Relaxed structures: Pm-3m LiTl(100) on Fm-3m ZrN(100)

8 cells of LiTl(100) on 9 of ZrN(100), with [01-1] along [011]; the film is strained by +0.2% and +0.2% in the plane and +0.0% along its normal. The learned potential PET-MAD placed the film on the substrate, for up to three pairs of terminations. DFT then relaxed up to 6 Å on each side of the interface, with the rest of the substrate held and the rest of the film rigid, and the same atoms of each slab alone.

The interface (32 Li, 54 N, 32 Tl and 54 Zr atoms), relaxed in r2SCAN+rVV10:
172
Lattice="9.716 0 0 0 9.716 0 0 0 40.32" pbc="T T F"
N 0.004 0.001 7.383
N 3.243 0.001 7.383
N 6.482 0.001 7.383
N 0.004 3.24 7.383
N 3.243 3.24 7.383
N 6.482 3.24 7.383
N 0.004 6.478 7.383
N 3.243 6.478 7.383
N 6.482 6.478 7.383
Zr 1.621 1.62 7.587
Zr 4.859 1.62 7.587
Zr 8.098 1.62 7.587
Zr 1.621 4.858 7.587
Zr 4.859 4.858 7.587
Zr 8.098 4.858 7.587
Zr 1.621 8.097 7.587
Zr 4.859 8.097 7.587
Zr 8.098 8.097 7.587
N 1.621 1.619 9.739
N 4.86 1.619 9.739
N 8.099 1.619 9.739
N 1.621 4.857 9.739
N 4.86 4.857 9.739
N 8.099 4.857 9.739
N 1.621 8.096 9.739
N 4.86 8.096 9.739
N 8.099 8.096 9.739
Zr 0 3.237 9.771
Zr 3.238 3.237 9.771
Zr 6.477 3.237 9.771
Zr 0 6.476 9.771
Zr 3.238 6.476 9.771
Zr 6.477 6.476 9.771
Zr 0 9.715 9.771
Zr 3.238 9.715 9.771
Zr 6.477 9.715 9.771
N 0 0 12.048
N 3.239 0 12.048
N 6.477 0 12.048
Zr 1.619 1.619 12.048
Zr 4.858 1.619 12.048
Zr 8.097 1.619 12.048
N 0 3.239 12.048
N 3.239 3.239 12.048
N 6.477 3.239 12.048
Zr 1.619 4.858 12.048
Zr 4.858 4.858 12.048
Zr 8.097 4.858 12.048
N 0 6.477 12.048
N 3.239 6.477 12.048
N 6.477 6.477 12.048
Zr 1.619 8.097 12.048
Zr 4.858 8.097 12.048
Zr 8.097 8.097 12.048
Zr 0 0 14.338
Zr 3.239 0 14.338
Zr 6.477 0 14.338
N 1.619 1.619 14.338
N 4.858 1.619 14.338
N 8.097 1.619 14.338
Zr 0 3.239 14.338
Zr 3.239 3.239 14.338
Zr 6.477 3.239 14.338
N 1.619 4.858 14.338
N 4.858 4.858 14.338
N 8.097 4.858 14.338
Zr 0 6.477 14.338
Zr 3.239 6.477 14.338
Zr 6.477 6.477 14.338
N 1.619 8.097 14.338
N 4.858 8.097 14.338
N 8.097 8.097 14.338
Zr 1.628 1.61 16.606
Zr 4.858 1.615 16.603
Zr 8.095 1.612 16.605
Zr 1.627 4.86 16.606
Zr 4.86 4.86 16.577
Zr 8.096 4.859 16.592
Zr 1.624 8.097 16.603
Zr 4.859 8.095 16.601
Zr 8.095 8.095 16.577
N 0.004 3.235 16.67
N 3.242 3.239 16.672
N 6.478 3.234 16.671
N 0.005 6.477 16.671
N 3.242 6.478 16.684
N 6.475 6.48 16.673
N 0 9.713 16.672
N 3.243 9.712 16.689
N 6.477 9.713 16.684
N 4.844 4.854 18.785
N 8.101 8.111 18.785
N 1.615 1.624 18.865
N 4.868 1.637 18.896
N 8.1 1.599 18.886
Zr 3.264 3.243 18.877
Zr 9.713 3.242 18.854
Zr 6.485 3.263 18.87
N 8.109 4.846 18.914
N 1.64 4.855 18.886
Zr 3.262 6.482 18.9
Zr 6.501 6.454 18.893
Zr 9.693 6.47 18.87
N 1.602 8.087 18.897
N 4.878 8.077 18.919
Zr 3.243 9.712 18.907
Zr 6.473 9.693 18.898
Zr 9.711 9.691 18.878
Li 8.119 1.466 20.842
Li 1.56 1.682 20.824
Li 1.771 4.832 20.842
Li 4.894 1.793 20.9
Li 4.993 7.969 20.945
Li 1.443 8.06 20.903
Li 8.097 4.862 20.971
Tl 5.322 4.867 21.647
Tl 8.083 7.643 21.645
Li 3.249 9.703 22.284
Tl 6.148 0.134 22.544
Tl 3.118 6.806 22.533
Tl 0.224 0.212 22.593
Tl 3.032 3.018 22.593
Tl 7.751 2.885 22.981
Tl 0.36 5.237 22.98
Li 5.377 7.586 24.349
Li 0.741 2.516 24.399
Li 5.273 2.571 24.438
Li 0.691 7.702 24.443
Li 7.751 5.218 24.618
Li 7.936 0.207 24.668
Li 3.05 5.033 24.666
Li 2.962 0.303 24.86
Tl 0.573 0.257 26.325
Tl 5.431 0.257 26.325
Tl 3.002 2.686 26.325
Tl 7.86 2.686 26.325
Tl 0.573 5.115 26.325
Tl 5.431 5.115 26.325
Tl 3.002 7.544 26.325
Tl 7.86 7.544 26.325
Li 3.002 0.257 28.041
Li 7.86 0.257 28.041
Li 0.573 2.686 28.041
Li 5.431 2.686 28.041
Li 3.002 5.115 28.041
Li 7.86 5.115 28.041
Li 0.573 7.544 28.041
Li 5.431 7.544 28.041
Tl 0.566 0.252 29.747
Tl 5.424 0.252 29.747
Tl 2.995 2.681 29.747
Tl 7.853 2.681 29.747
Tl 0.566 5.11 29.747
Tl 5.424 5.11 29.747
Tl 2.995 7.539 29.747
Tl 7.853 7.539 29.747
Li 2.997 0.253 31.311
Li 7.855 0.253 31.311
Li 0.568 2.682 31.311
Li 5.426 2.682 31.311
Li 2.997 5.111 31.311
Li 7.855 5.111 31.311
Li 0.568 7.54 31.311
Li 5.426 7.54 31.311
Tl 0.563 0.247 33.178
Tl 5.421 0.247 33.178
Tl 2.992 2.676 33.178
Tl 7.85 2.676 33.178
Tl 0.563 5.105 33.178
Tl 5.421 5.105 33.178
Tl 2.992 7.534 33.178
Tl 7.85 7.534 33.178

The strained slab of Pm-3m LiTl(100) alone (32 Li and 32 Tl atoms), relaxed in r2SCAN+rVV10:
64
Lattice="9.716 0 0 0 9.716 0 0 0 25.6" pbc="T T F"
Li 3.016 0.229 6.969
Li 7.875 0.224 6.968
Li 0.59 2.658 6.967
Li 5.448 2.659 6.968
Li 3.023 5.089 6.965
Li 7.879 5.085 6.964
Li 0.59 7.52 6.971
Li 5.447 7.519 6.968
Tl 0.591 0.231 8.426
Tl 5.451 0.231 8.427
Tl 3.021 2.659 8.424
Tl 7.88 2.655 8.428
Tl 0.595 5.087 8.428
Tl 5.456 5.089 8.426
Tl 3.021 7.514 8.426
Tl 7.879 7.511 8.424
Li 3.03 0.228 10.125
Li 7.888 0.224 10.134
Li 0.601 2.66 10.138
Li 5.458 2.662 10.135
Li 3.036 5.088 10.134
Li 7.89 5.085 10.138
Li 0.599 7.518 10.135
Li 5.459 7.518 10.137
Tl 0.604 0.228 11.784
Tl 5.462 0.228 11.784
Tl 3.033 2.657 11.784
Tl 7.891 2.657 11.784
Tl 0.604 5.086 11.784
Tl 5.462 5.086 11.784
Tl 3.033 7.515 11.784
Tl 7.891 7.515 11.784
Li 3.033 0.228 13.499
Li 7.891 0.228 13.499
Li 0.604 2.657 13.499
Li 5.462 2.657 13.499
Li 3.033 5.086 13.499
Li 7.891 5.086 13.499
Li 0.604 7.515 13.499
Li 5.462 7.515 13.499
Tl 0.598 0.223 15.205
Tl 5.456 0.223 15.205
Tl 3.027 2.652 15.205
Tl 7.885 2.652 15.205
Tl 0.598 5.081 15.205
Tl 5.456 5.081 15.205
Tl 3.027 7.51 15.205
Tl 7.885 7.51 15.205
Li 3.029 0.224 16.769
Li 7.886 0.224 16.769
Li 0.6 2.653 16.769
Li 5.457 2.653 16.769
Li 3.029 5.082 16.769
Li 7.886 5.082 16.769
Li 0.6 7.511 16.769
Li 5.457 7.511 16.769
Tl 0.594 0.218 18.636
Tl 5.452 0.218 18.636
Tl 3.023 2.647 18.636
Tl 7.881 2.647 18.636
Tl 0.594 5.076 18.636
Tl 5.452 5.076 18.636
Tl 3.023 7.505 18.636
Tl 7.881 7.505 18.636

The interface (32 Li, 54 N, 32 Tl and 54 Zr atoms), relaxed in r2SCAN+rVV10:
172
Lattice="9.716 0 0 0 9.716 0 0 0 40.32" pbc="T T F"
N 0.004 0.001 7.152
N 3.243 0.001 7.152
N 6.482 0.001 7.152
N 0.004 3.24 7.152
N 3.243 3.24 7.152
N 6.482 3.24 7.152
N 0.004 6.478 7.152
N 3.243 6.478 7.152
N 6.482 6.478 7.152
Zr 1.621 1.62 7.355
Zr 4.859 1.62 7.355
Zr 8.098 1.62 7.355
Zr 1.621 4.858 7.355
Zr 4.859 4.858 7.355
Zr 8.098 4.858 7.355
Zr 1.621 8.097 7.355
Zr 4.859 8.097 7.355
Zr 8.098 8.097 7.355
N 1.621 1.619 9.507
N 4.86 1.619 9.507
N 8.099 1.619 9.507
Zr 0 3.237 9.54
Zr 3.238 3.237 9.54
Zr 6.477 3.237 9.54
N 1.621 4.857 9.507
N 4.86 4.857 9.507
N 8.099 4.857 9.507
Zr 0 6.476 9.54
Zr 3.238 6.476 9.54
Zr 6.477 6.476 9.54
N 1.621 8.096 9.507
N 4.86 8.096 9.507
N 8.099 8.096 9.507
Zr 0 9.715 9.54
Zr 3.238 9.715 9.54
Zr 6.477 9.715 9.54
N 0 0 11.816
N 3.239 0 11.816
N 6.477 0 11.816
Zr 1.619 1.619 11.816
Zr 4.858 1.619 11.816
Zr 8.097 1.619 11.816
N 0 3.239 11.816
N 3.239 3.239 11.816
N 6.477 3.239 11.816
Zr 1.619 4.858 11.816
Zr 4.858 4.858 11.816
Zr 8.097 4.858 11.816
N 0 6.477 11.816
N 3.239 6.477 11.816
N 6.477 6.477 11.816
Zr 1.619 8.097 11.816
Zr 4.858 8.097 11.816
Zr 8.097 8.097 11.816
Zr 0 0 14.106
Zr 3.239 0 14.106
Zr 6.477 0 14.106
N 1.619 1.619 14.106
N 4.858 1.619 14.106
N 8.097 1.619 14.106
Zr 0 3.239 14.106
Zr 3.239 3.239 14.106
Zr 6.477 3.239 14.106
N 1.619 4.858 14.106
N 4.858 4.858 14.106
N 8.097 4.858 14.106
Zr 0 6.477 14.106
Zr 3.239 6.477 14.106
Zr 6.477 6.477 14.106
N 1.619 8.097 14.106
N 4.858 8.097 14.106
N 8.097 8.097 14.106
Zr 1.615 1.615 16.373
Zr 4.856 1.622 16.369
Zr 8.099 1.617 16.373
Zr 1.622 4.856 16.369
Zr 4.858 4.858 16.375
Zr 8.09 4.857 16.37
N 9.715 6.478 16.445
Zr 1.617 8.099 16.373
Zr 4.857 8.09 16.37
Zr 8.098 8.098 16.373
N 6.478 9.715 16.445
N 3.238 3.238 16.469
N 6.476 3.238 16.471
N 9.715 3.236 16.451
N 3.238 6.476 16.471
N 6.476 6.476 16.476
N 3.236 9.715 16.45
N 9.715 9.715 16.502
N 1.627 1.627 18.608
N 4.86 1.591 18.619
N 8.082 1.621 18.61
N 1.591 4.86 18.619
N 4.853 4.853 18.611
N 8.126 4.859 18.613
N 1.621 8.082 18.61
N 4.859 8.126 18.613
N 8.089 8.089 18.611
Zr 3.232 -0.001 18.688
Zr 3.243 3.243 18.711
Zr 6.468 3.244 18.714
Zr 9.715 3.232 18.688
Zr 3.244 6.468 18.714
Zr 6.467 6.466 18.721
Zr 9.715 6.48 18.68
Zr 6.479 9.715 18.68
Zr 0.001 0.002 18.755
Tl 4.772 2.134 21.405
Tl 2.136 4.77 21.406
Tl 7.387 4.768 21.426
Tl 4.772 7.388 21.425
Tl 9.6 2.299 21.605
Tl 9.604 7.209 21.639
Tl 2.3 9.597 21.605
Tl 7.212 9.602 21.638
Li 4.748 4.745 23.192
Li 9.617 9.614 23.207
Li 2.35 2.348 23.27
Li 7.156 2.355 23.261
Li 9.612 4.742 23.342
Li 2.359 7.153 23.258
Li 7.152 7.15 23.251
Li 4.746 9.609 23.342
Tl 9.607 2.275 24.915
Tl 7.18 4.759 24.939
Tl 4.761 7.176 24.939
Tl 9.608 7.217 24.912
Tl 2.28 9.604 24.914
Tl 7.221 9.604 24.912
Tl 4.76 2.316 24.953
Tl 2.318 4.758 24.954
Li 2.324 2.32 26.719
Li 7.182 2.32 26.719
Li 4.753 4.749 26.719
Li 9.611 4.749 26.719
Li 2.324 7.178 26.719
Li 7.182 7.178 26.719
Li 4.753 9.607 26.719
Li 9.611 9.607 26.719
Tl 4.753 2.32 28.434
Tl 9.611 2.32 28.434
Tl 2.324 4.749 28.434
Tl 7.182 4.749 28.434
Tl 4.753 7.178 28.434
Tl 9.611 7.178 28.434
Tl 2.324 9.607 28.434
Tl 7.182 9.607 28.434
Li 2.322 2.323 30.091
Li 7.18 2.323 30.091
Li 4.751 4.752 30.091
Li 9.609 4.752 30.091
Li 2.322 7.181 30.091
Li 7.18 7.181 30.091
Li 4.751 9.61 30.091
Li 9.609 9.61 30.091
Tl 4.744 2.321 31.801
Tl 9.602 2.321 31.801
Tl 2.315 4.75 31.801
Tl 7.173 4.75 31.801
Tl 4.744 7.179 31.801
Tl 9.602 7.179 31.801
Tl 2.315 9.608 31.801
Tl 7.173 9.608 31.801
Li 2.312 2.321 33.265
Li 7.17 2.321 33.265
Li 4.741 4.75 33.265
Li 9.599 4.75 33.265
Li 2.312 7.179 33.265
Li 7.17 7.179 33.265
Li 4.741 9.608 33.265
Li 9.599 9.608 33.265

The strained slab of Pm-3m LiTl(100) alone (32 Li and 32 Tl atoms), relaxed in r2SCAN+rVV10:
64
Lattice="9.716 0 0 0 9.716 0 0 0 25.6" pbc="T T F"
Tl 4.746 2.307 6.993
Tl 9.597 2.307 6.987
Tl 2.316 4.741 6.991
Tl 7.171 4.741 6.988
Tl 4.744 7.164 6.997
Tl 9.6 7.168 6.991
Tl 2.309 9.589 6.994
Tl 7.175 9.59 6.99
Li 2.314 2.31 8.781
Li 7.173 2.311 8.786
Li 4.744 4.736 8.79
Li 9.602 4.738 8.782
Li 2.315 7.168 8.79
Li 7.173 7.169 8.787
Li 4.743 9.595 8.782
Li 9.6 9.596 8.791
Tl 4.745 2.308 10.384
Tl 9.604 2.313 10.382
Tl 2.314 4.739 10.383
Tl 7.176 4.741 10.383
Tl 4.746 7.17 10.386
Tl 9.603 7.166 10.384
Tl 2.317 9.6 10.385
Tl 7.171 9.598 10.383
Li 2.32 2.313 12.106
Li 7.178 2.313 12.106
Li 4.749 4.742 12.106
Li 9.607 4.742 12.106
Li 2.32 7.171 12.106
Li 7.178 7.171 12.106
Li 4.749 9.6 12.106
Li 9.607 9.6 12.106
Tl 4.749 2.313 13.821
Tl 9.607 2.313 13.821
Tl 2.32 4.742 13.821
Tl 7.178 4.742 13.821
Tl 4.749 7.171 13.821
Tl 9.607 7.171 13.821
Tl 2.32 9.6 13.821
Tl 7.178 9.6 13.821
Li 2.318 2.315 15.478
Li 7.176 2.315 15.478
Li 4.747 4.744 15.478
Li 9.605 4.744 15.478
Li 2.318 7.173 15.478
Li 7.176 7.173 15.478
Li 4.747 9.602 15.478
Li 9.605 9.602 15.478
Tl 4.739 2.313 17.188
Tl 9.597 2.313 17.188
Tl 2.31 4.742 17.188
Tl 7.168 4.742 17.188
Tl 4.739 7.171 17.188
Tl 9.597 7.171 17.188
Tl 2.31 9.601 17.188
Tl 7.168 9.601 17.188
Li 2.308 2.313 18.652
Li 7.166 2.313 18.652
Li 4.737 4.742 18.652
Li 9.595 4.742 18.652
Li 2.308 7.171 18.652
Li 7.166 7.171 18.652
Li 4.737 9.6 18.652
Li 9.595 9.6 18.652
